Relaxed crystal structures

Cs3Sc(AsO4)2 (P-3m1), relaxed in r2SCAN:
{"group": "P-3m1", "cell": {"a": 5.802, "c": 8.602}, "sites": [["Sc", "1a", 0, 0, 0], ["Cs", "1b", 0, 0, 0.5], ["Cs", "2d", "1/3", "2/3", 0.7344], ["As", "2d", "1/3", "2/3", 0.2013], ["O", "2d", "1/3", "2/3", 0.3956], ["O", "6i", 0.1729, 0.8271, 0.1394]]}

Cs6LaSc(AsO4)4 (P-3m1), relaxed in r2SCAN:
{"group": "P-3m1", "cell": {"a": 5.928, "c": 17.589}, "sites": [["Cs", "2c", 0, 0, 0.2594], ["Cs", "2d", "1/3", "2/3", 0.1459], ["Cs", "2d", "1/3", "2/3", 0.6214], ["La", "1a", 0, 0, 0], ["Sc", "1b", 0, 0, 0.5], ["As", "2d", "1/3", "2/3", 0.4037], ["As", "2d", "1/3", "2/3", 0.8808], ["O", "2d", "1/3", "2/3", 0.3089], ["O", "2d", "1/3", "2/3", 0.7858], ["O", "6i", 0.1753, 0.8247, 0.4341], ["O", "6i", 0.1783, 0.8217, 0.9136]]}

Cs6LaSc(AsO4)4 (C2/m), relaxed in r2SCAN:
{"group": "C2/m", "cell": {"a": 10.257, "b": 5.918, "c": 17.451, "beta": 90.73}, "sites": [["Cs", "4i", 0.0096, 0, 0.2598], ["Cs", "4i", 0.314, 0, 0.8566], ["Cs", "4i", 0.3371, 0, 0.3748], ["La", "2a", 0, 0, 0], ["Sc", "2c", 0, 0, 0.5], ["As", "4i", 0.3323, 0, 0.5967], ["As", "4i", 0.3443, 0, 0.1145], ["O", "4i", 0.17, 0, 0.5733], ["O", "4i", 0.2115, 0, 0.056], ["O", "4i", 0.2988, 0, 0.2063], ["O", "4i", 0.3483, 0, 0.6919], ["O", "8j", 0.064, 0.2677, 0.9037], ["O", "8j", 0.0939, 0.2621, 0.4373]]}

Cs6LaSc(AsO4)4 (P2/m), relaxed in r2SCAN:
{"group": "P2/m", "cell": {"a": 10.419, "b": 5.943, "c": 8.635, "beta": 90.72}, "sites": [["La", "1a", 0, 0, 0], ["Sc", "1e", 0.5, 0.5, 0], ["Cs", "1c", 0, 0, 0.5], ["Cs", "1h", 0.5, 0.5, 0.5], ["Cs", "2m", 0.336, 0, 0.7296], ["Cs", "2n", 0.8249, 0.5, 0.7519], ["As", "2m", 0.3489, 0, 0.2043], ["As", "2n", 0.8205, 0.5, 0.2239], ["O", "2m", 0.3592, 0, 0.3968], ["O", "2n", 0.8075, 0.5, 0.4164], ["O", "2m", 0.1916, 0, 0.1496], ["O", "2n", 0.6713, 0.5, 0.1411], ["O", "4o", 0.4194, 0.239, 0.1368], ["O", "4o", 0.9051, 0.2707, 0.1669]]}

Cs6LaSc(AsO4)4 (C2/m), relaxed in PBE0:
{"group": "C2/m", "cell": {"a": 10.238, "b": 5.914, "c": 17.608, "beta": 90.62}, "sites": [["Cs", "4i", 0.0117, 0, 0.259], ["Cs", "4i", 0.3148, 0, 0.8544], ["Cs", "4i", 0.3375, 0, 0.3732], ["La", "2a", 0, 0, 0], ["Sc", "2c", 0, 0, 0.5], ["As", "4i", 0.3323, 0, 0.5957], ["As", "4i", 0.3436, 0, 0.1135], ["O", "4i", 0.1703, 0, 0.5727], ["O", "4i", 0.21, 0, 0.0567], ["O", "4i", 0.2988, 0, 0.2045], ["O", "4i", 0.3481, 0, 0.6899], ["O", "8j", 0.065, 0.2683, 0.9047], ["O", "8j", 0.094, 0.2626, 0.4376]]}

Cs6AcSc(AsO4)4 (C2/m), relaxed in r2SCAN:
{"group": "C2/m", "cell": {"a": 10.279, "b": 5.926, "c": 17.638, "beta": 90.83}, "sites": [["Cs", "4i", 0.0107, 0, 0.2624], ["Cs", "4i", 0.3115, 0, 0.8512], ["Cs", "4i", 0.3373, 0, 0.376], ["Ac", "2a", 0, 0, 0], ["Sc", "2c", 0, 0, 0.5], ["As", "4i", 0.3324, 0, 0.5953], ["As", "4i", 0.3465, 0, 0.1187], ["O", "4i", 0.1701, 0, 0.5726], ["O", "4i", 0.2185, 0, 0.0573], ["O", "4i", 0.2951, 0, 0.2084], ["O", "4i", 0.3495, 0, 0.6895], ["O", "8j", 0.0609, 0.2681, 0.8974], ["O", "8j", 0.0942, 0.2623, 0.4384]]}

Cs5ScTh(AsO4)4 (P3m1), relaxed in r2SCAN:
{"group": "P3m1", "cell": {"a": 5.859, "c": 18.616}, "sites": [["Th", "1a", 0, 0, 0], ["Sc", "1a", 0, 0, 0.4903], ["Cs", "1a", 0, 0, 0.2756], ["Cs", "1b", "1/3", "2/3", 0.1547], ["Cs", "1c", "2/3", "1/3", 0.8124], ["Cs", "1b", "1/3", "2/3", 0.6366], ["Cs", "1c", "2/3", "1/3", 0.3749], ["As", "1b", "1/3", "2/3", 0.3931], ["As", "1c", "2/3", "1/3", 0.5759], ["As", "1b", "1/3", "2/3", 0.8938], ["As", "1c", "2/3", "1/3", 0.1111], ["O", "1b", "1/3", "2/3", 0.3024], ["O", "1c", "2/3", "1/3", 0.6653], ["O", "1b", "1/3", "2/3", 0.8053], ["O", "1c", "2/3", "1/3", 0.2001], ["O", "3d", 0.1726, 0.8274, 0.4188], ["O", "3d", 0.8245, 0.1755, 0.5458], ["O", "3d", 0.1789, 0.8211, 0.9285], ["O", "3d", 0.8229, 0.1771, 0.0786]]}

Cs6LaSc(AsO4)4 (Pm), relaxed in r2SCAN:
{"group": "Pm", "cell": {"a": 10.127, "b": 6.03, "c": 8.442, "beta": 89}, "sites": [["La", "1a", 0.019, 0, 0], ["Sc", "1b", 0.4756, 0.5, 0.0249], ["As", "1a", 0.318, 0, 0.146], ["O", "2c", 0.4076, 0.2335, 0.1885], ["O", "1a", 0.1759, 0, 0.2581], ["O", "1a", 0.2608, 0, 0.9622], ["As", "1a", 0.6288, 0, 0.8124], ["O", "1a", 0.6217, 0, 0.6134], ["O", "1a", 0.7894, 0, 0.8673], ["O", "2c", 0.553, 0.2362, 0.8812], ["As", "1b", 0.82, 0.5, 0.2237], ["O", "1b", 0.82, 0.5, 0.4223], ["O", "1b", 0.6614, 0.5, 0.1572], ["O", "2c", 0.9022, 0.2737, 0.1555], ["As", "1b", 0.1754, 0.5, 0.7922], ["O", "1b", 0.2563, 0.5, 0.618], ["O", "1b", 0.2851, 0.5, 0.9417], ["O", "2c", 0.0733, 0.2759, 0.8023], ["Cs", "1a", 0.3141, 0, 0.6305], ["Cs", "1a", 0.9395, 0, 0.5142], ["Cs", "1b", 0.5297, 0.5, 0.5095], ["Cs", "1a", 0.656, 0, 0.2457], ["Cs", "1b", 0.1586, 0.5, 0.2991], ["Cs", "1b", 0.8107, 0.5, 0.7901]]}

Cs6LaSc(AsO4)4 (P2/c), relaxed in r2SCAN:
{"group": "P2/c", "cell": {"a": 8.632, "b": 11.968, "c": 10.355, "beta": 90.01}, "sites": [["La", "2e", 0, 0.1259, 0.25], ["Sc", "2e", 0, 0.6218, 0.25], ["Cs", "2f", 0.5, 0.1099, 0.25], ["Cs", "2f", 0.5, 0.6251, 0.25], ["Cs", "4g", 0.7495, 0.1307, 0.5738], ["Cs", "4g", 0.7312, 0.6235, 0.5865], ["As", "4g", 0.2219, 0.1366, 0.594], ["O", "4g", 0.1461, 0.1284, 0.443], ["O", "4g", 0.1731, 0.0169, 0.6731], ["O", "4g", 0.1493, 0.2495, 0.6734], ["O", "4g", 0.4145, 0.1455, 0.5838], ["As", "4g", 0.205, 0.6133, 0.5777], ["O", "4g", 0.1335, 0.6202, 0.4244], ["O", "4g", 0.1375, 0.501, 0.6613], ["O", "4g", 0.1546, 0.7317, 0.6583], ["O", "4g", 0.3975, 0.6049, 0.5713]]}
